Relaxed structures from a DFT study of one Ag atom on free-standing monolayer 1H-WS2 with two neighbouring S vacancies in the upper face

They can include metastable forms and reference structures, such as a clean host or a free molecule. Learned potentials proposed many of the starting structures, and made any amorphous part.

A slab (AgS52W27, net moment 1 μB), relaxed in r2SCAN+rVV10:
80
Lattice="14.2655 8.2362 0 -14.2655 8.2362 0 0 0 17" pbc="T T F"
S -0.797 1.387 6.623
S 2.398 1.42 6.722
S 11.891 6.887 6.723
S 0.773 15.127 6.715
S -5.551 4.138 6.825
S -2.39 4.118 6.77
S 0.805 4.123 6.763
S 3.972 4.138 6.83
S 7.135 4.139 6.846
S -10.289 6.891 6.764
S -7.127 6.888 6.832
S -3.963 6.881 6.834
S -0.793 6.884 6.817
S 2.38 6.878 6.833
S 5.547 6.883 6.848
S 8.713 6.884 6.824
S -8.713 9.639 6.831
S -5.544 9.632 6.849
S -2.377 9.63 6.841
S 0.79 9.627 6.835
S 3.958 9.626 6.841
S 7.133 9.629 6.835
S 10.303 9.643 6.771
S -3.956 12.378 6.836
S -0.787 12.366 6.792
S 2.362 12.371 6.789
S 5.548 12.371 6.825
W 0.747 2.224 8.236
W -11.921 7.83 8.246
W 13.442 7.857 8.209
W -2.311 2.241 8.272
W -0.793 5.009 8.336
W 10.344 7.813 8.344
W 0.767 13.329 8.311
W 3.936 2.297 8.373
W -3.953 5.031 8.377
W 2.367 5.027 8.374
W 5.545 5.049 8.407
W -7.135 5.055 8.39
W 8.729 5.064 8.398
W -8.733 7.801 8.376
W -5.545 7.794 8.405
W -2.373 7.789 8.395
W 0.79 7.787 8.392
W 3.956 7.795 8.407
W 7.142 7.803 8.4
W -7.135 10.545 8.408
W 5.547 10.547 8.397
W 8.738 10.543 8.38
W -3.953 10.552 8.406
W -0.788 10.556 8.394
W 2.368 10.557 8.391
W -2.341 13.33 8.361
W 3.935 13.309 8.353
S 2.237 1.332 9.89
S -2.328 4.033 9.885
S 0.744 4.008 9.869
S -5.536 4.131 9.947
S -0.79 6.83 9.933
S -10.397 6.91 9.887
S 8.765 6.907 9.941
S 12.007 6.985 9.898
S 10.407 9.623 9.899
S -3.925 12.411 9.947
S -0.77 12.444 9.929
S 2.338 12.442 9.913
S 5.521 12.395 9.938
S 3.936 4.116 9.951
S 7.141 4.144 9.967
S -7.152 6.883 9.954
S -3.95 6.856 9.955
S 2.361 6.852 9.955
S 5.551 6.886 9.966
S -8.749 9.622 9.95
S -5.543 9.63 9.969
S -2.366 9.629 9.961
S 0.791 9.628 9.955
S 3.954 9.641 9.96
S 7.153 9.638 9.956
Ag 0.704 15.24 10.377

A slab (AgS52W27, net moment 1 μB), relaxed in r2SCAN+rVV10:
80
Lattice="14.2655 8.2362 0 -14.2655 8.2362 0 0 0 17" pbc="T T F"
Ag 13.515 7.801 5.911
S -0.804 1.37 7.753
S 2.409 1.391 7.812
S 11.894 6.868 7.846
S 0.783 15.093 7.753
S -5.555 4.119 7.943
S -2.395 4.107 7.882
S 0.813 4.12 7.862
S 3.976 4.116 7.948
S -10.291 6.88 7.862
S -7.131 6.87 7.948
S -0.795 6.868 7.931
S 2.384 6.863 7.948
S 8.714 6.863 7.949
S -8.713 9.621 7.948
S 0.789 9.604 7.943
S 10.295 9.622 7.891
S -0.785 12.343 7.892
S 2.358 12.346 7.883
S 5.549 12.35 7.931
S -3.965 12.352 7.949
S 7.134 4.119 7.97
S -3.968 6.864 7.953
S 5.548 6.861 7.971
S -5.55 9.611 7.971
S -2.381 9.609 7.954
S 3.96 9.605 7.954
S 7.13 9.606 7.954
W 0.765 2.212 9.321
W -11.966 7.791 9.321
W 13.49 7.79 9.323
W -2.323 2.227 9.383
W -0.791 4.99 9.444
W 0.767 13.35 9.384
W 3.925 13.294 9.444
W 3.926 2.267 9.483
W -7.142 5.037 9.504
W -3.955 5.013 9.493
W 2.367 5.009 9.486
W 5.543 5.027 9.53
W 8.732 5.042 9.519
W -8.744 7.782 9.486
W -5.552 7.774 9.524
W -2.375 7.772 9.51
W 0.79 7.77 9.504
W 3.956 7.778 9.525
W 7.143 7.782 9.523
W 10.351 7.796 9.461
W -7.14 10.524 9.529
W -3.954 10.532 9.523
W -0.786 10.54 9.499
W 2.363 10.542 9.494
W 5.542 10.531 9.51
W 8.734 10.523 9.498
W -2.339 13.304 9.462
S 2.193 1.266 10.976
S -2.325 4.014 10.998
S 0.748 3.979 10.972
S -0.789 6.809 11.044
S -10.444 6.894 10.973
S 12.054 6.961 10.997
S 10.41 9.604 11.018
S 5.502 12.385 11.044
S -0.744 12.451 11.018
S 2.314 12.453 10.998
S -5.542 4.113 11.063
S 3.927 4.083 11.066
S 7.14 4.123 11.089
S -3.951 6.838 11.073
S 2.36 6.833 11.07
S -7.168 6.864 11.069
S 5.549 6.866 11.088
S 8.775 6.888 11.061
S -8.765 9.596 11.066
S -5.545 9.609 11.088
S -2.36 9.616 11.074
S 0.791 9.618 11.063
S 3.946 9.632 11.073
S 7.147 9.621 11.075
S -3.913 12.393 11.061

A slab (AgS52W27, net moment 1 μB), relaxed in r2SCAN+rVV10:
80
Lattice="14.2655 8.2362 0 -14.2655 8.2362 0 0 0 17" pbc="T T F"
Ag -13.429 8.706 5.894
S -0.796 1.345 7.766
S 0.767 15.108 7.768
S 2.397 1.382 7.85
S -2.4 4.106 7.9
S 0.801 4.112 7.886
S -10.303 6.872 7.886
S -0.799 6.867 7.948
S 11.905 6.872 7.851
S 10.294 9.619 7.904
S -0.786 12.339 7.905
S 2.358 12.339 7.901
S 5.549 12.345 7.948
S -5.557 4.117 7.959
S 3.975 4.117 7.967
S -7.135 6.869 7.966
S -3.971 6.865 7.969
S 2.382 6.856 7.966
S 5.553 6.859 7.988
S 8.724 6.864 7.965
S -8.711 9.617 7.968
S -5.548 9.613 7.988
S -2.381 9.61 7.971
S 0.788 9.599 7.959
S 3.961 9.598 7.969
S 7.133 9.603 7.97
S -7.128 12.355 7.988
S -3.957 12.357 7.966
W 13.499 7.794 9.33
W -2.325 2.229 9.395
W 0.753 2.203 9.355
W -11.979 7.784 9.356
W 0.77 13.342 9.396
W 3.933 2.269 9.505
W -7.144 5.034 9.52
W -3.959 5.014 9.509
W -0.798 4.99 9.463
W 2.364 5.003 9.504
W 5.545 5.026 9.547
W 8.738 5.043 9.537
W -8.749 7.779 9.505
W -5.553 7.774 9.541
W -2.377 7.772 9.527
W 0.789 7.766 9.52
W 3.957 7.773 9.54
W 7.148 7.781 9.539
W 10.363 7.797 9.477
W -7.139 10.523 9.547
W -3.951 10.534 9.54
W -0.785 10.538 9.515
W 2.365 10.534 9.509
W 5.544 10.526 9.527
W 8.735 10.521 9.514
W -2.33 13.31 9.477
W 3.924 13.284 9.463
S 2.199 1.268 11.006
S -2.333 4.015 11.014
S 0.74 3.981 10.994
S -10.446 6.884 10.995
S 12.068 6.967 11.013
S 10.416 9.606 11.032
S 2.312 12.441 11.015
S -0.737 12.451 11.033
S -5.544 4.112 11.079
S 3.928 4.084 11.086
S -3.955 6.838 11.089
S -0.792 6.81 11.062
S 2.359 6.83 11.085
S -7.17 6.862 11.085
S 5.552 6.864 11.104
S 8.783 6.889 11.077
S -8.763 9.593 11.086
S -5.543 9.61 11.105
S -2.359 9.616 11.092
S 0.79 9.613 11.079
S 3.947 9.625 11.089
S 7.15 9.618 11.091
S -7.122 12.359 11.106
S -3.906 12.395 11.077
S 5.503 12.379 11.062

A slab (S52W27), relaxed in r2SCAN+rVV10:
79
Lattice="14.2655 8.2362 0 -14.2655 8.2362 0 0 0 17" pbc="T T F"
S -0.819 1.363 6.816
S 0.771 15.081 6.816
S 2.367 1.366 6.941
S 11.913 6.878 6.921
S -5.555 4.119 7.031
S -2.399 4.111 6.968
S 0.802 4.103 6.965
S -10.311 6.879 6.965
S -7.141 6.875 7.042
S -3.973 6.872 7.042
S -0.797 6.873 7.019
S 2.384 6.85 7.042
S 8.73 6.866 7.041
S -2.381 9.618 7.044
S 0.79 9.603 7.031
S 3.965 9.596 7.042
S 7.139 9.602 7.044
S 10.307 9.625 6.978
S 2.36 12.34 6.969
S 5.554 12.346 7.019
S -3.954 12.364 7.042
S -0.776 12.35 6.978
S 3.965 4.099 7.054
S 7.133 4.118 7.069
S 5.553 6.852 7.065
S -8.734 9.621 7.054
S -5.555 9.62 7.065
W 0.697 2.21 8.443
W -12.004 7.735 8.444
W 13.544 7.819 8.37
W -2.303 2.251 8.471
W -0.795 4.998 8.536
W 10.375 7.805 8.548
W -2.318 13.318 8.549
W 3.93 13.285 8.536
W 0.798 13.352 8.472
W 3.906 2.255 8.596
W -7.142 5.036 8.593
W -3.957 5.019 8.582
W 2.361 4.999 8.588
W 5.54 5.021 8.628
W 8.74 5.046 8.613
W -8.756 7.781 8.588
W -5.556 7.779 8.615
W -2.376 7.778 8.598
W 0.79 7.769 8.593
W 3.959 7.771 8.615
W 7.152 7.78 8.614
W -7.147 10.524 8.628
W -3.952 10.54 8.614
W -0.78 10.544 8.588
W 2.368 10.536 8.583
W 5.548 10.525 8.599
W 8.742 10.525 8.588
S 2.15 1.242 10.063
S -2.328 4.033 10.09
S 0.729 3.991 10.078
S -0.792 6.818 10.135
S -10.445 6.873 10.079
S 8.792 6.895 10.149
S 12.098 6.985 10.055
S 10.425 9.614 10.099
S -3.898 12.403 10.149
S 2.329 12.44 10.091
S 5.509 12.377 10.135
S -0.727 12.458 10.1
S -5.541 4.115 10.152
S 3.921 4.079 10.169
S 7.144 4.125 10.184
S -3.955 6.846 10.161
S 2.359 6.833 10.161
S -7.168 6.863 10.161
S 5.554 6.864 10.18
S -8.773 9.592 10.169
S -5.544 9.614 10.18
S -2.358 9.623 10.163
S 0.793 9.616 10.152
S 3.951 9.625 10.161
S 7.155 9.619 10.163
